Relaxed point defects in CdZnGe2P4 (I-4)

Each is one defect in a periodic cell, named by the atoms that it adds and removes. Nearby atoms may have rearranged, and its site needn't be the most stable one. Unless it was free, the lattice is the bulk crystal's, which may come from another functional.

One interstitial N atom (Cd6Ge12NP24Zn6, charge -3), loosely relaxed in r2SCAN:
49
Lattice="2.7972 -8.3916 -5.4084 2.7972 8.3916 -5.4084 8.3916 -2.7972 5.4084" pbc="T T T"
Zn 5.662 -2.71 -8.197
P 4.383 -4.206 -6.946
P 6.989 -1.249 -6.9
P 4.306 1.279 -6.859
Ge 5.609 -5.493 -5.483
Cd 2.83 -2.897 -5.461
Ge 5.608 -0.047 -5.458
Cd 2.843 2.863 -5.498
Cd 8.377 -2.734 -5.406
Ge 10.975 -0.056 -5.228
P 4.408 -6.926 -4.081
P 12.555 -4.093 -4.09
P 4.353 4.349 -4.107
P 6.949 -4.292 -3.988
P 4.309 -1.379 -4.03
P 6.835 1.328 -4.017
P 9.717 -1.322 -3.769
Zn 8.132 5.084 -2.851
Zn 2.877 -5.66 -2.763
Zn 2.688 -0.084 -2.828
Ge 5.418 2.737 -2.789
Ge 5.801 -8.38 -2.744
Zn 8.481 -5.67 -2.742
Ge 5.585 -2.865 -2.721
Ge 11.18 -2.815 -2.689
Zn 8.235 0.045 -2.568
P 1.4 -1.524 -1.462
P 3.98 1.452 -1.501
P 9.726 -4.135 -1.409
P 4.035 -4.042 -1.447
P 6.97 -1.545 -1.371
P 9.681 1.559 -1.436
P 6.84 3.938 -1.394
P 7.089 -7.012 -1.324
P 9.011 -10.084 -1.169
Cd 5.501 -5.542 -0.058
Cd 5.663 0.25 -0.117
Ge 8.415 -2.787 -0.036
Ge 8.42 2.891 0.002
Ge 2.971 -2.498 0.061
P 9.753 -1.459 1.253
P 9.685 -7.146 1.401
P 7.134 -4.179 1.36
P 7.275 1.507 1.392
P 4.928 -1.157 1.822
Ge 8.407 -5.633 2.648
N 6.26 -0.708 2.84
Ge 8.318 -0.207 2.805
Cd 8.43 -2.51 5.117

One interstitial N atom (Cd6Ge12NP24Zn6, charge -1), loosely relaxed in r2SCAN:
49
Lattice="2.7972 -8.3916 -5.4084 2.7972 8.3916 -5.4084 8.3916 -2.7972 5.4084" pbc="T T T"
Cd 5.608 -0.024 -10.753
Zn 5.569 -2.934 -8.23
Ge 8.371 -0.037 -8.066
Zn 5.576 2.743 -7.997
P 6.891 -1.479 -6.979
P 4.112 1.174 -6.949
P 4.25 -4.298 -6.785
Ge 5.511 -0.163 -5.7
Ge 5.56 -5.61 -5.361
Cd 2.812 -2.763 -5.351
Cd 8.309 -2.76 -5.357
Ge 11.19 0.017 -5.365
Cd 2.875 2.719 -5.409
Ge 5.629 5.59 -5.36
N 6.524 1.277 -5.297
P 6.863 -4.272 -3.956
P 12.443 -4.29 -3.987
P 4.353 -1.275 -3.98
P 9.809 -1.284 -4.005
P 4.354 4.187 -4.025
P 4.285 -6.934 -3.921
P 7.153 1.59 -3.83
Ge 11.046 -2.84 -2.787
Zn 8.363 -5.627 -2.686
Ge 5.588 -2.783 -2.682
Zn 2.833 0.031 -2.666
Zn 8.404 0.048 -2.616
Ge 11.227 2.805 -2.641
Ge 5.674 2.859 -2.6
Zn 8.399 5.607 -2.621
P 7.058 -7.116 -1.373
P 4.148 -4.085 -1.368
P 9.678 -4.125 -1.386
P 1.517 -1.492 -1.359
P 7.083 -1.498 -1.382
P 4.132 1.555 -1.36
P 9.737 -9.682 -1.339
P 9.788 1.501 -1.327
P 7.072 4.17 -1.282
Cd 5.778 -5.428 0.005
Ge 8.422 -2.769 0.041
Cd 5.585 0.001 0.007
Ge 8.394 2.784 0.016
P 9.719 -1.438 1.449
P 7.093 1.456 1.429
P 9.709 -7.058 1.47
P 7.191 -4.046 1.522
P 4.122 -1.465 1.461
Ge 8.385 -0.002 2.741

One interstitial N atom (Cd6Ge12NP24Zn6, charge +1), loosely relaxed in r2SCAN:
49
Lattice="2.7972 -8.3916 -5.4084 2.7972 8.3916 -5.4084 8.3916 -2.7972 5.4084" pbc="T T T"
Zn 5.599 -2.743 -8.147
P 4.255 -4.25 -6.864
P 6.914 -1.258 -6.835
P 4.282 1.315 -6.812
Ge 5.566 -5.534 -5.442
Cd 2.809 -2.751 -5.428
Cd 8.411 -2.736 -5.445
Ge 5.591 0.008 -5.406
Cd 2.865 2.837 -5.378
Cd 8.367 2.823 -5.377
P 4.197 -6.889 -4.127
P 6.892 -4.227 -4.039
P 12.509 -4.197 -4.041
P 4.302 -1.313 -3.992
P 9.894 -1.294 -4.017
P 6.888 1.324 -3.986
P 4.368 4.33 -3.971
Ge 5.487 -8.248 -2.698
Zn 2.831 -5.606 -2.69
Zn 8.394 -5.526 -2.735
Ge 5.605 -2.785 -2.718
Ge 11.211 -2.753 -2.728
Zn 2.778 -0.017 -2.706
Zn 8.407 0.008 -2.698
Ge 5.537 2.743 -2.725
Zn 8.523 4.825 -2.71
P 9.437 -9.545 -1.671
P 7.017 -6.979 -1.441
P 4.153 -4.047 -1.384
P 9.746 -4.048 -1.44
P 7.076 -1.506 -1.411
P 4.049 1.522 -1.439
P 9.764 1.492 -1.408
P 1.547 -1.491 -1.322
P 6.968 3.953 -1.341
Cd 5.705 0.166 -0.161
Ge 8.317 -8.292 -0.01
Ge 8.451 -2.752 -0.014
Ge 8.446 2.791 0.013
Ge 2.973 -2.726 0.135
P 9.779 -7.106 1.38
P 7.349 -4.307 1.352
P 9.717 -1.431 1.42
P 7.125 1.535 1.396
P 4.311 -1.06 1.545
Ge 8.396 0.063 2.639
N 5.401 -1.635 2.701
Ge 8.562 -5.7 2.764
Cd 8.224 -2.749 5.177

One interstitial N atom (Cd6Ge12NP24Zn6, charge -2, atomic moments summing to 0.6 μB), loosely relaxed in r2SCAN:
49
Lattice="2.7972 -8.3916 -5.4084 2.7972 8.3916 -5.4084 8.3916 -2.7972 5.4084" pbc="T T T"
Zn 5.572 -2.772 -8.155
Zn 5.65 2.714 -8.115
P 4.154 -4.288 -6.936
P 6.898 -1.253 -6.886
P 4.241 1.269 -6.835
Ge 5.487 -5.564 -5.465
Cd 8.298 -2.727 -5.418
Ge 5.536 -0.079 -5.433
Cd 8.355 2.768 -5.448
Ge 11.086 -0.101 -5.279
P 4.317 4.361 -4.08
P 4.427 -6.932 -3.957
P 6.834 -4.268 -4.049
P 12.481 -4.146 -4.049
P 4.2 -1.369 -4.002
P 6.79 1.319 -4.027
P 9.737 -1.326 -3.873
Ge 5.88 -8.543 -2.801
Ge 5.426 2.77 -2.802
Zn 8.339 -5.618 -2.731
Ge 5.495 -2.873 -2.727
Ge 11.125 -2.797 -2.699
Zn 2.644 -0.051 -2.74
Zn 8.258 0.047 -2.656
Zn 8.328 5.2 -2.686
P 6.965 -1.545 -1.467
P 3.953 1.506 -1.505
P 9.669 1.555 -1.456
P 6.837 4.047 -1.456
P 4.064 -4.112 -1.39
P 9.654 -4.109 -1.425
P 1.48 -1.58 -1.389
P 7.102 -7.112 -1.34
P 9.434 -10.044 -1.147
Cd 5.583 0.158 -0.221
Cd 11.22 0.073 -0.071
Ge 8.408 2.98 -0.126
Cd 11.098 -5.649 -0.02
Ge 8.315 -2.79 -0.04
Cd 0.185 0.059 0.003
Ge 3.054 -2.557 0.136
P 7.106 1.687 1.185
P 9.677 -1.446 1.286
P 9.699 -7.175 1.437
P 7.144 -4.221 1.396
P 5.254 -1.07 1.911
Ge 8.346 0.146 2.353
Ge 8.453 -5.651 2.685
N 6.721 -0.669 2.866

One interstitial N atom (Cd6Ge12NP24Zn6, atomic moments summing to 0.6 μB), loosely relaxed in r2SCAN:
49
Lattice="2.7972 -8.3916 -5.4084 2.7972 8.3916 -5.4084 8.3916 -2.7972 5.4084" pbc="T T T"
Cd 5.594 -0.018 -10.795
Zn 5.553 -2.909 -8.211
Ge 8.374 -0.039 -8.13
Zn 5.557 2.807 -8.113
P 6.903 -1.448 -6.983
P 4.184 1.265 -6.911
P 4.231 -4.294 -6.8
Ge 5.569 -0.109 -5.69
Ge 5.541 -5.58 -5.366
Cd 2.824 -2.728 -5.374
Ge 5.592 5.587 -5.399
Cd 8.328 -2.717 -5.346
Cd 2.855 2.668 -5.317
N 6.845 1.05 -5.056
P 4.271 -6.929 -3.963
P 6.87 -4.253 -3.977
P 12.456 -4.262 -3.978
P 9.854 -1.273 -3.984
P 4.368 -1.236 -4.009
P 4.331 4.202 -4.014
P 7.139 1.517 -3.55
Zn 8.381 -5.595 -2.704
Ge 5.601 -2.761 -2.715
Ge 11.11 -2.805 -2.746
Zn 2.825 0.027 -2.681
Ge 11.201 2.808 -2.673
Zn 8.369 5.595 -2.676
Zn 8.597 -0.001 -2.453
Ge 5.574 2.903 -2.53
P 7.079 -7.141 -1.45
P 9.709 -9.699 -1.378
P 4.114 -4.062 -1.426
P 9.687 -4.093 -1.395
P 1.496 -1.486 -1.401
P 7.072 -1.487 -1.378
P 4.09 1.546 -1.342
P 7.066 4.179 -1.281
P 9.866 1.537 -1.233
Cd 5.642 -5.58 -0.128
Ge 8.391 -8.375 0.009
Ge 8.363 -2.813 0.036
Cd 5.581 0.014 0.012
Ge 8.394 2.807 0.035
P 9.688 -7.023 1.41
P 7.058 -4.152 1.44
P 4.099 -1.476 1.407
P 7.09 1.469 1.422
P 9.651 -1.489 1.463
Ge 8.361 -0.002 2.736
